Relaxed surfaces of PCsK2 (Fm-3m)

Miller indices refer to the conventional cell with roughly a = 8.0 Å. A slab's termination, or an adsorbate's site, needn't be the most stable one. Unless it was free, the lattice is the bulk crystal's, which may come from another functional.

A (100) slab (8 Cs, 16 K and 8 P atoms), relaxed in r2SCAN+rVV10:
32
Lattice="8.04 0 0 0 8.04 0 0 0 32.4599" pbc="T T F"
K 6.03 2.01 8.582
K 6.03 6.03 8.582
Cs 1.165 0 8.901
Cs 2.855 4.02 8.901
P 4.134 0 10.205
P 7.926 4.02 10.205
K 2.01 2.01 12.09
K 6.03 2.01 12.086
K 2.01 6.03 12.09
K 6.03 6.03 12.086
Cs 4.021 0 14.19
Cs 8.039 4.02 14.19
P 0.042 0 14.263
P 3.978 4.02 14.263
K 2.01 2.01 16.239
K 6.03 2.01 16.221
K 2.01 6.03 16.239
K 6.03 6.03 16.221
P 4.062 0 18.197
P 7.998 4.02 18.197
Cs 0.001 0 18.27
Cs 4.019 4.02 18.27
K 2.01 2.01 20.374
K 6.03 2.01 20.37
K 2.01 6.03 20.374
K 6.03 6.03 20.37
P 0.114 0 22.255
P 3.906 4.02 22.255
Cs 5.185 0 23.559
Cs 6.875 4.02 23.559
K 2.01 2.01 23.878
K 2.01 6.03 23.878

A (100) slab (4 Cs, 8 K and 4 P atoms), relaxed in r2SCAN+rVV10 with the first 8 atoms held:
16
Lattice="5.6851 0 0 0 5.6851 0 0 0 30.4499" pbc="T T F"
Cs 0 0 12.21
P 2.843 2.843 12.21
K 2.843 0 14.22
K 0 2.843 14.22
P 0 0 16.23
Cs 2.843 2.843 16.23
K 2.843 0 18.24
K 0 2.843 18.24
Cs 2.843 2.843 7.293
P 0 0 8.486
K 2.843 0 10.033
K 0 2.843 10.033
Cs 0 0 20.089
P 2.843 2.843 20.339
K 2.843 0 22.504
K 0 2.843 22.504

A (331) slab (14 Cs, 28 K and 14 P atoms), relaxed in r2SCAN+rVV10 with the first 22 atoms held:
56
Lattice="11.3702 0 0 2.8426 12.3904 0 0 0 29.2914" pbc="T T F"
K 2.843 11.086 12.34
K 8.528 11.086 12.34
P 5.685 9.13 12.801
P 11.37 9.13 12.801
K 2.843 7.173 13.262
K 8.528 7.173 13.262
Cs 5.685 5.217 13.723
Cs 11.37 5.217 13.723
K 2.843 3.261 14.185
K 8.528 3.261 14.185
P 5.685 1.304 14.646
P 11.37 1.304 14.646
K 5.685 11.738 15.107
K 11.37 11.738 15.107
Cs 2.843 9.782 15.568
Cs 8.528 9.782 15.568
K 5.685 7.826 16.029
K 11.37 7.826 16.029
P 2.843 5.869 16.49
P 8.528 5.869 16.49
K 5.685 3.913 16.951
K 11.37 3.913 16.951
K 11.322 11.671 7.81
K 5.733 11.552 7.94
Cs 5.653 3.602 8.284
K 2.036 2.695 8.63
K 9.29 2.731 8.661
P 5.698 0.229 9.18
P 11.353 0.185 9.223
Cs 2.702 8.899 9.82
Cs 8.672 8.82 9.873
K 11.395 6.227 10.43
K 5.665 6.583 10.607
P 2.92 4.653 11.025
P 8.45 4.691 11.032
Cs 2.867 0.386 11.524
Cs 8.505 0.378 11.514
K 5.693 2.558 11.562
K 11.368 2.559 11.581
K 5.687 0.049 17.711
K 11.363 0.051 17.73
Cs 2.818 2.222 17.768
Cs 8.55 2.231 17.777
P 5.608 10.346 18.267
P 11.448 10.308 18.259
K 2.862 8.415 18.685
K 8.503 8.772 18.861
Cs 11.226 6.179 19.418
Cs 5.826 6.099 19.472
P 5.702 2.424 20.068
P 11.357 2.38 20.112
K 10.608 12.268 20.63
K 6.491 12.304 20.661
Cs 2.875 11.397 21.007
K 2.795 3.447 21.352
K 8.576 3.328 21.481
